Relaxed structures: Pm-3m YPd3(100) on I-4 ZnAl2Se4(001)

4 cells of YPd3(100) on 2 of ZnAl2Se4(001), with [001] along [110]; the film is strained by −4.0% and −4.0% in the plane and +4.0% along its normal. The learned potential PET-MAD placed the film on the substrate, for up to three pairs of terminations. DFT then relaxed up to 6 Å on each side of the interface, with the rest of the substrate held and the rest of the film rigid, and the same atoms of each slab alone.

The interface (16 Al, 36 Pd, 32 Se, 12 Y and 8 Zn atoms), relaxed in r2SCAN+rVV10:
104
Lattice="5.5429 5.5429 0 -5.5429 5.5429 0 0 0 46.08" pbc="T T F"
Se -1.39 4.227 6.847
Se -4.158 6.855 6.846
Se 1.331 6.907 7.186
Se -1.336 9.724 7.186
Zn -2.77 3.084 8.339
Zn -2.784 8.005 8.342
Al -5.26 5.55 8.376
Al -0.287 5.534 8.376
Al 2.771 5.547 8.372
Se -1.294 1.346 9.795
Se 1.293 4.197 9.792
Se -4.074 4.261 10.018
Se -1.47 6.825 10.016
Al -0.002 8.313 11.178
Al -0.002 2.77 11.297
Se -1.46 4.175 12.479
Se 4.083 4.175 12.479
Se -4.083 6.911 12.479
Se 1.46 6.911 12.479
Zn 0 0 13.913
Al -2.771 2.772 13.913
Al 2.771 2.771 13.913
Zn 0 5.543 13.913
Se -1.368 1.46 15.348
Se 1.368 4.083 15.348
Se -1.368 7.003 15.348
Se 1.368 9.626 15.348
Al -2.772 5.543 16.626
Al 2.771 5.543 16.626
Se 1.312 1.403 17.904
Se -1.312 4.14 17.904
Se 1.312 6.946 17.904
Se -1.312 9.683 17.904
Al 0 0 19.339
Zn -2.771 2.772 19.339
Zn 2.771 2.771 19.339
Al 0 5.543 19.339
Se -4.14 4.231 20.773
Se 1.403 4.231 20.773
Se -1.403 6.855 20.773
Se 4.14 6.855 20.773
Al 0.013 2.753 22.056
Al -0.009 8.323 22.081
Se 4.033 4.208 23.32
Se -4.094 6.862 23.337
Se 1.545 6.905 23.259
Se -1.441 4.136 23.352
Zn 0.181 5.453 24.683
Al 2.685 2.808 24.782
Zn 5.429 5.629 24.803
Al 2.846 8.221 24.82
Se -1.065 7.208 25.929
Se -4.034 4.229 26.092
Se 1.066 3.78 26.253
Se 3.734 6.569 26.303
Al -2.196 5.53 27.207
Pd -0.616 4.124 28.41
Pd -0.62 1.42 28.486
Pd 2.191 4.2 28.459
Pd 2.093 6.94 28.455
Pd -0.655 6.955 28.546
Pd -3.486 4.087 28.598
Pd -3.493 6.986 28.621
Pd -0.641 9.688 28.575
Y -2.039 2.681 30.62
Pd -2.042 5.457 30.581
Y 0.73 5.474 30.597
Pd 3.483 5.466 30.597
Pd 0.708 2.718 30.673
Y -4.835 5.478 30.674
Pd 0.733 8.231 30.664
Y -2.038 8.254 30.666
Pd -0.669 1.322 32.748
Pd -3.426 4.091 32.736
Pd -0.664 4.099 32.732
Pd 2.108 4.101 32.737
Pd -3.428 6.862 32.745
Pd -0.661 6.853 32.737
Pd 2.111 6.859 32.733
Pd -0.665 9.638 32.753
Y -2.045 2.708 34.841
Pd 0.724 2.71 34.843
Y -4.817 5.479 34.841
Pd -2.047 5.481 34.843
Y 0.726 5.479 34.841
Pd 3.496 5.481 34.843
Y -2.045 8.251 34.841
Pd 0.724 8.252 34.843
Pd -0.662 1.324 36.981
Pd -3.433 4.095 36.981
Pd -0.662 4.094 36.981
Pd 2.11 4.095 36.981
Pd -3.434 6.866 36.981
Pd -0.662 6.867 36.981
Pd 2.109 6.866 36.981
Pd -0.662 9.637 36.981
Pd 0.725 2.71 38.917
Pd -2.047 5.482 38.917
Pd 3.496 5.482 38.917
Pd 0.725 8.253 38.917
Y -2.046 2.713 39.224
Y -4.818 5.484 39.224
Y 0.725 5.484 39.224
Y -2.046 8.256 39.224

The strained slab of Pm-3m YPd3(100) alone (36 Pd and 12 Y atoms), relaxed in r2SCAN+rVV10:
48
Lattice="5.5429 5.5429 0 -5.5429 5.5429 0 0 0 24" pbc="T T F"
Pd -0.659 1.287 6.631
Pd -3.431 4.059 6.631
Pd -0.659 4.059 6.631
Pd 2.112 4.059 6.631
Pd -3.431 6.83 6.631
Pd -0.659 6.83 6.631
Pd 2.112 6.83 6.631
Pd -0.659 9.601 6.631
Y -2.045 2.673 8.735
Pd 0.726 2.673 8.701
Y -4.816 5.444 8.735
Pd -2.045 5.444 8.701
Y 0.726 5.444 8.735
Pd 3.498 5.444 8.701
Y -2.045 8.215 8.735
Pd 0.726 8.216 8.701
Pd -0.659 1.287 10.843
Pd -3.431 4.058 10.843
Pd -0.66 4.058 10.843
Pd 2.112 4.058 10.843
Pd -3.431 6.83 10.843
Pd -0.659 6.83 10.843
Pd 2.112 6.83 10.843
Pd -0.66 9.601 10.843
Y -2.044 2.671 12.951
Pd 0.726 2.673 12.954
Y -4.816 5.443 12.951
Pd -2.046 5.445 12.954
Y 0.727 5.443 12.951
Pd 3.497 5.444 12.954
Y -2.044 8.214 12.951
Pd 0.726 8.216 12.954
Pd -0.66 1.288 15.091
Pd -3.432 4.059 15.091
Pd -0.661 4.058 15.092
Pd 2.111 4.059 15.091
Pd -3.433 6.829 15.092
Pd -0.66 6.83 15.091
Pd 2.11 6.829 15.092
Pd -0.661 9.601 15.092
Pd 0.726 2.674 17.027
Pd -2.046 5.445 17.027
Pd 3.497 5.445 17.027
Pd 0.726 8.217 17.027
Y -2.045 2.676 17.335
Y -4.816 5.448 17.335
Y 0.726 5.448 17.335
Y -2.045 8.219 17.335

The interface (16 Al, 36 Pd, 32 Se, 12 Y and 8 Zn atoms), relaxed in r2SCAN+rVV10:
104
Lattice="5.5429 5.5429 0 -5.5429 5.5429 0 0 0 46.08" pbc="T T F"
Se -1.39 4.227 6.579
Se -4.158 6.855 6.579
Se 1.331 6.907 6.918
Se -1.336 9.724 6.919
Zn -2.77 3.084 8.072
Al -5.26 5.55 8.108
Al -0.287 5.534 8.108
Al 2.771 5.547 8.104
Zn -2.784 8.005 8.074
Se -1.294 1.346 9.527
Se 1.293 4.197 9.524
Se -1.47 6.825 9.748
Se -4.074 4.261 9.75
Al -0.002 8.313 10.91
Al -0.002 2.77 11.029
Se -1.46 4.175 12.211
Se 4.083 4.175 12.211
Se -4.083 6.911 12.211
Se 1.46 6.911 12.211
Zn 0 0 13.645
Al -2.771 2.772 13.645
Al 2.771 2.771 13.645
Zn 0 5.543 13.645
Se -1.368 1.46 15.08
Se 1.368 4.083 15.08
Se -1.368 7.003 15.08
Se 1.368 9.626 15.08
Al -2.772 5.543 16.358
Al 2.771 5.543 16.358
Se 1.312 1.403 17.637
Se -1.312 4.14 17.637
Se 1.312 6.946 17.637
Se -1.312 9.683 17.637
Al 0 0 19.071
Zn -2.771 2.772 19.071
Zn 2.771 2.771 19.071
Al 0 5.543 19.071
Se -4.14 4.231 20.506
Se 1.403 4.231 20.506
Se -1.403 6.855 20.506
Se 4.14 6.855 20.506
Al 0.007 2.769 21.788
Al -0.015 8.32 21.79
Se -1.461 4.191 23.039
Se 1.467 6.829 22.958
Se 4.085 4.131 23.145
Se -4.055 6.899 23.057
Al 2.742 8.226 24.383
Zn -0.045 0.117 24.497
Zn 0.159 5.413 24.484
Al -2.787 8.253 24.594
Se 1.325 9.578 25.817
Se -1.371 1.612 25.91
Se -1.364 6.777 25.938
Se 1.635 4.232 26.003
Al -2.028 4.504 26.854
Y 0.925 4.133 28.797
Y 3.713 6.973 28.758
Y 0.933 9.681 28.833
Y -1.815 6.976 28.897
Pd 0.94 1.361 29.213
Pd -1.838 4.193 29.154
Pd 3.715 4.202 29.201
Pd 0.961 6.912 29.234
Pd -0.456 2.779 31.062
Pd 2.318 2.785 31.087
Pd -3.215 5.541 31.1
Pd -0.449 5.54 31.098
Pd 2.328 5.546 31.107
Pd 5.091 5.553 31.102
Pd -0.446 8.329 31.097
Pd 2.339 8.329 31.076
Pd 0.938 1.39 33.227
Pd -1.833 4.16 33.223
Y 0.937 4.159 33.184
Pd 3.71 4.162 33.236
Y -1.834 6.935 33.184
Pd 0.938 6.935 33.23
Y 3.71 6.935 33.181
Y 0.939 9.704 33.184
Pd -0.449 2.776 35.31
Pd 2.324 2.776 35.31
Pd -3.22 5.547 35.31
Pd -0.448 5.548 35.31
Pd 2.323 5.547 35.31
Pd 5.095 5.548 35.31
Pd -0.449 8.319 35.31
Pd 2.324 8.319 35.31
Pd 0.938 1.392 37.424
Pd -1.834 4.164 37.424
Pd 3.709 4.164 37.424
Pd 0.938 6.935 37.424
Y 0.937 4.162 37.451
Y -1.834 6.933 37.451
Y 3.709 6.933 37.451
Y 0.937 9.704 37.451
Pd -0.448 2.777 39.5
Pd 2.325 2.779 39.5
Pd -3.22 5.548 39.5
Pd 2.323 5.548 39.5
Pd -0.447 5.55 39.5
Pd 5.096 5.55 39.5
Pd -0.448 8.32 39.5
Pd 2.325 8.322 39.5

The strained slab of Pm-3m YPd3(100) alone (36 Pd and 12 Y atoms), relaxed in r2SCAN+rVV10:
48
Lattice="5.5429 5.5429 0 -5.5429 5.5429 0 0 0 24" pbc="T T F"
Y 0.935 4.132 6.783
Y -1.837 6.903 6.783
Y 3.706 6.903 6.783
Y 0.935 9.674 6.783
Pd 0.935 1.36 6.969
Pd -1.837 4.132 6.969
Pd 3.706 4.132 6.969
Pd 0.935 6.903 6.969
Pd -0.451 2.746 8.922
Pd 2.321 2.746 8.922
Pd -3.223 5.517 8.922
Pd -0.451 5.517 8.922
Pd 2.32 5.517 8.922
Pd 5.092 5.517 8.922
Pd -0.451 8.289 8.922
Pd 2.32 8.289 8.922
Pd 0.935 1.36 11.033
Pd -1.837 4.131 11.033
Y 0.935 4.131 11.041
Pd 3.706 4.131 11.033
Y -1.837 6.903 11.041
Pd 0.935 6.903 11.033
Y 3.706 6.903 11.041
Y 0.935 9.674 11.041
Pd -0.452 2.745 13.145
Pd 2.321 2.746 13.145
Pd -3.223 5.517 13.145
Pd -0.45 5.517 13.145
Pd 2.32 5.517 13.145
Pd 5.092 5.517 13.145
Pd -0.452 8.288 13.145
Pd 2.321 8.289 13.145
Pd 0.935 1.362 15.259
Pd -1.836 4.133 15.259
Y 0.935 4.131 15.286
Pd 3.706 4.133 15.259
Y -1.837 6.903 15.286
Pd 0.935 6.905 15.259
Y 3.706 6.903 15.286
Y 0.935 9.674 15.286
Pd -0.451 2.747 17.335
Pd 2.322 2.748 17.335
Pd -3.222 5.518 17.335
Pd -0.449 5.52 17.335
Pd 2.321 5.518 17.335
Pd 5.093 5.52 17.335
Pd -0.451 8.29 17.335
Pd 2.322 8.291 17.335
